Relaxed structures: Au2Zn3Sn2

In Au2Zn3Sn2, one Sn atom in 12 was replaced by Ga or In. All runs used one cell of 42 atoms, in which the atoms and the lattice relaxed.

Au2Zn3Sn2 (P63/mmc), relaxed in r2SCAN+SOC:
{"group": "P6_3/mmc", "cell": {"a": 4.486, "c": 15.803}, "sites": [["Au", "2a", 0, 0, 0], ["Au", "2c", "1/3", "2/3", 0.25], ["Sn", "4f", "1/3", "2/3", 0.0725], ["Zn", "2d", "1/3", "2/3", 0.75], ["Zn", "4e", 0, 0, 0.1694]]}

Au2Zn3Sn2 (P63/mmc), relaxed in HISS:
{"group": "P6_3/mmc", "cell": {"a": 4.498, "c": 15.861}, "sites": [["Au", "2a", 0, 0, 0], ["Au", "2d", "1/3", "2/3", 0.75], ["Sn", "4f", "1/3", "2/3", 0.5725], ["Zn", "2c", "1/3", "2/3", 0.25], ["Zn", "4e", 0, 0, 0.1688]]}

Ga substituting for Sn in Au2Zn3Sn2 (P63/mmc), 1 in 12, relaxed in r2SCAN:
{"group": "P31m", "cell": {"a": 7.758, "c": 15.79}, "sites": [["Au", "1a", 0, 0, 0.2387], ["Au", "2b", "1/3", "2/3", 0.2509], ["Au", "3c", 0, 0.3337, 0.7517], ["Au", "3c", 0, 0.6698, 0.4999], ["Au", "3c", 0, 0.6786, 0.002], ["Ga", "1a", 0, 0, 0.0689], ["Sn", "1a", 0, 0, 0.4209], ["Sn", "2b", "1/3", "2/3", 0.0733], ["Sn", "2b", "1/3", "2/3", 0.4284], ["Sn", "3c", 0, 0.3338, 0.5731], ["Sn", "3c", 0, 0.3361, 0.93], ["Zn", "1a", 0, 0, 0.7482], ["Zn", "2b", "1/3", "2/3", 0.7515], ["Zn", "3c", 0, 0.3338, 0.2489], ["Zn", "3c", 0, 0.6644, 0.3295], ["Zn", "3c", 0, 0.6658, 0.6702], ["Zn", "3c", 0, 0.6683, 0.832], ["Zn", "3c", 0, 0.6782, 0.1679]]}

Ga substituting for Sn in Au2Zn3Sn2 (P63/mmc), 1 in 12, relaxed in PBEsol:
{"group": "P31m", "cell": {"a": 7.712, "c": 15.725}, "sites": [["Au", "1a", 0, 0, 0.2389], ["Au", "2b", "1/3", "2/3", 0.251], ["Au", "3c", 0, 0.3336, 0.7516], ["Au", "3c", 0, 0.6697, 0.4998], ["Au", "3c", 0, 0.6782, 0.0019], ["Ga", "1a", 0, 0, 0.0687], ["Sn", "1a", 0, 0, 0.4211], ["Sn", "2b", "1/3", "2/3", 0.0733], ["Sn", "2b", "1/3", "2/3", 0.4286], ["Sn", "3c", 0, 0.3338, 0.573], ["Sn", "3c", 0, 0.3368, 0.93], ["Zn", "1a", 0, 0, 0.7474], ["Zn", "2b", "1/3", "2/3", 0.7518], ["Zn", "3c", 0, 0.3337, 0.249], ["Zn", "3c", 0, 0.6645, 0.3295], ["Zn", "3c", 0, 0.6654, 0.6701], ["Zn", "3c", 0, 0.6687, 0.832], ["Zn", "3c", 0, 0.6775, 0.1679]]}

Ga substituting for Sn in Au2Zn3Sn2 (P63/mmc), 1 in 12, relaxed in HISS:
{"group": "P31m", "cell": {"a": 7.771, "c": 15.762}, "sites": [["Au", "1a", 0, 0, 0.2404], ["Au", "2b", "1/3", "2/3", 0.2507], ["Au", "3c", 0, 0.3337, 0.7517], ["Au", "3c", 0, 0.6697, 0.4999], ["Au", "3c", 0, 0.6767, 0.0015], ["Ga", "1a", 0, 0, 0.0694], ["Sn", "1a", 0, 0, 0.4223], ["Sn", "2b", "1/3", "2/3", 0.0726], ["Sn", "2b", "1/3", "2/3", 0.4285], ["Sn", "3c", 0, 0.3338, 0.5727], ["Sn", "3c", 0, 0.3346, 0.9303], ["Zn", "1a", 0, 0, 0.7483], ["Zn", "2b", "1/3", "2/3", 0.7511], ["Zn", "3c", 0, 0.3339, 0.2489], ["Zn", "3c", 0, 0.6649, 0.3301], ["Zn", "3c", 0, 0.6658, 0.6696], ["Zn", "3c", 0, 0.6675, 0.8322], ["Zn", "3c", 0, 0.6774, 0.1676]]}

Ga substituting for Sn in Au2Zn3Sn2 (P63/mmc), 1 in 12, relaxed in HSE06:
{"group": "P31m", "cell": {"a": 7.803, "c": 15.858}, "sites": [["Au", "1a", 0, 0, 0.2404], ["Au", "2b", "1/3", "2/3", 0.2509], ["Au", "3c", 0, 0.3337, 0.7516], ["Au", "3c", 0, 0.6697, 0.4999], ["Au", "3c", 0, 0.6774, 0.0016], ["Ga", "1a", 0, 0, 0.0689], ["Sn", "1a", 0, 0, 0.4226], ["Sn", "2b", "1/3", "2/3", 0.0726], ["Sn", "2b", "1/3", "2/3", 0.4289], ["Sn", "3c", 0, 0.3338, 0.5725], ["Sn", "3c", 0, 0.3353, 0.9304], ["Zn", "1a", 0, 0, 0.7476], ["Zn", "2b", "1/3", "2/3", 0.7516], ["Zn", "3c", 0, 0.334, 0.2488], ["Zn", "3c", 0, 0.6644, 0.3303], ["Zn", "3c", 0, 0.6654, 0.6694], ["Zn", "3c", 0, 0.6683, 0.8325], ["Zn", "3c", 0, 0.6783, 0.1673]]}

In substituting for Sn in Au2Zn3Sn2 (P63/mmc), 1 in 12, relaxed in r2SCAN:
{"group": "P31m", "cell": {"a": 7.776, "c": 15.83}, "sites": [["Au", "1a", 0, 0, 0.2485], ["Au", "2b", "1/3", "2/3", 0.2502], ["Au", "3c", 0, 0.333, 0.7512], ["Au", "3c", 0, 0.6666, 0], ["Au", "3c", 0, 0.667, 0.5], ["In", "1a", 0, 0, 0.0716], ["Sn", "1a", 0, 0, 0.4265], ["Sn", "2b", "1/3", "2/3", 0.0728], ["Sn", "2b", "1/3", "2/3", 0.4274], ["Sn", "3c", 0, 0.3308, 0.9288], ["Sn", "3c", 0, 0.3335, 0.573], ["Zn", "1a", 0, 0, 0.7481], ["Zn", "2b", "1/3", "2/3", 0.75], ["Zn", "3c", 0, 0.3335, 0.2488], ["Zn", "3c", 0, 0.6653, 0.8308], ["Zn", "3c", 0, 0.6661, 0.6697], ["Zn", "3c", 0, 0.6661, 0.3302], ["Zn", "3c", 0, 0.6709, 0.1689]]}

In substituting for Sn in Au2Zn3Sn2 (P63/mmc), 1 in 12, relaxed in PBEsol:
{"group": "P31m", "cell": {"a": 7.728, "c": 15.765}, "sites": [["Au", "1a", 0, 0, 0.249], ["Au", "2b", "1/3", "2/3", 0.2502], ["Au", "3c", 0, 0.333, 0.7511], ["Au", "3c", 0, 0.6667, 0], ["Au", "3c", 0, 0.667, 0.5], ["In", "1a", 0, 0, 0.072], ["Sn", "1a", 0, 0, 0.4269], ["Sn", "2b", "1/3", "2/3", 0.0728], ["Sn", "2b", "1/3", "2/3", 0.4276], ["Sn", "3c", 0, 0.3311, 0.9288], ["Sn", "3c", 0, 0.3336, 0.5729], ["Zn", "1a", 0, 0, 0.7477], ["Zn", "2b", "1/3", "2/3", 0.7499], ["Zn", "3c", 0, 0.3336, 0.2489], ["Zn", "3c", 0, 0.6654, 0.8308], ["Zn", "3c", 0, 0.6659, 0.6696], ["Zn", "3c", 0, 0.6663, 0.3303], ["Zn", "3c", 0, 0.6708, 0.1688]]}

In substituting for Sn in Au2Zn3Sn2 (P63/mmc), 1 in 12, relaxed in r2SCAN+SOC:
{"group": "P31m", "cell": {"a": 7.769, "c": 15.747}, "sites": [["Au", "1a", 0, 0, 0.2487], ["Au", "2b", "1/3", "2/3", 0.2503], ["Au", "3c", 0, 0.333, 0.7511], ["Au", "3c", 0, 0.6662, 0], ["Au", "3c", 0, 0.6669, 0.5], ["In", "1a", 0, 0, 0.0712], ["Sn", "1a", 0, 0, 0.4269], ["Sn", "2b", "1/3", "2/3", 0.0726], ["Sn", "2b", "1/3", "2/3", 0.4279], ["Sn", "3c", 0, 0.3307, 0.929], ["Sn", "3c", 0, 0.3333, 0.5726], ["Zn", "1a", 0, 0, 0.7485], ["Zn", "2b", "1/3", "2/3", 0.7498], ["Zn", "3c", 0, 0.3336, 0.2489], ["Zn", "3c", 0, 0.6652, 0.8307], ["Zn", "3c", 0, 0.6658, 0.3302], ["Zn", "3c", 0, 0.6664, 0.6697], ["Zn", "3c", 0, 0.6713, 0.169]]}

In substituting for Sn in Au2Zn3Sn2 (P63/mmc), 1 in 12, relaxed in HISS:
{"group": "P31m", "cell": {"a": 7.786, "c": 15.803}, "sites": [["Au", "1a", 0, 0, 0.2488], ["Au", "2b", "1/3", "2/3", 0.2502], ["Au", "3c", 0, 0.3331, 0.7512], ["Au", "3c", 0, 0.666, 0.9999], ["Au", "3c", 0, 0.6667, 0.5], ["In", "1a", 0, 0, 0.0713], ["Sn", "1a", 0, 0, 0.427], ["Sn", "2b", "1/3", "2/3", 0.0724], ["Sn", "2b", "1/3", "2/3", 0.4277], ["Sn", "3c", 0, 0.3305, 0.9292], ["Sn", "3c", 0, 0.3333, 0.5726], ["Zn", "1a", 0, 0, 0.7484], ["Zn", "2b", "1/3", "2/3", 0.7497], ["Zn", "3c", 0, 0.3335, 0.2489], ["Zn", "3c", 0, 0.6654, 0.8313], ["Zn", "3c", 0, 0.666, 0.6692], ["Zn", "3c", 0, 0.6664, 0.3308], ["Zn", "3c", 0, 0.6702, 0.1684]]}

In substituting for Sn in Au2Zn3Sn2 (P63/mmc), 1 in 12, relaxed in HSE06:
{"group": "P31m", "cell": {"a": 7.82, "c": 15.898}, "sites": [["Au", "1a", 0, 0, 0.2487], ["Au", "2b", "1/3", "2/3", 0.2502], ["Au", "3c", 0, 0.3331, 0.7512], ["Au", "3c", 0, 0.6663, 0.9999], ["Au", "3c", 0, 0.667, 0.5], ["In", "1a", 0, 0, 0.0711], ["Sn", "1a", 0, 0, 0.4272], ["Sn", "2b", "1/3", "2/3", 0.0722], ["Sn", "2b", "1/3", "2/3", 0.4281], ["Sn", "3c", 0, 0.3307, 0.9294], ["Sn", "3c", 0, 0.3335, 0.5724], ["Zn", "1a", 0, 0, 0.7483], ["Zn", "2b", "1/3", "2/3", 0.7498], ["Zn", "3c", 0, 0.3335, 0.249], ["Zn", "3c", 0, 0.6655, 0.8314], ["Zn", "3c", 0, 0.6661, 0.6689], ["Zn", "3c", 0, 0.6662, 0.331], ["Zn", "3c", 0, 0.6703, 0.1682]]}
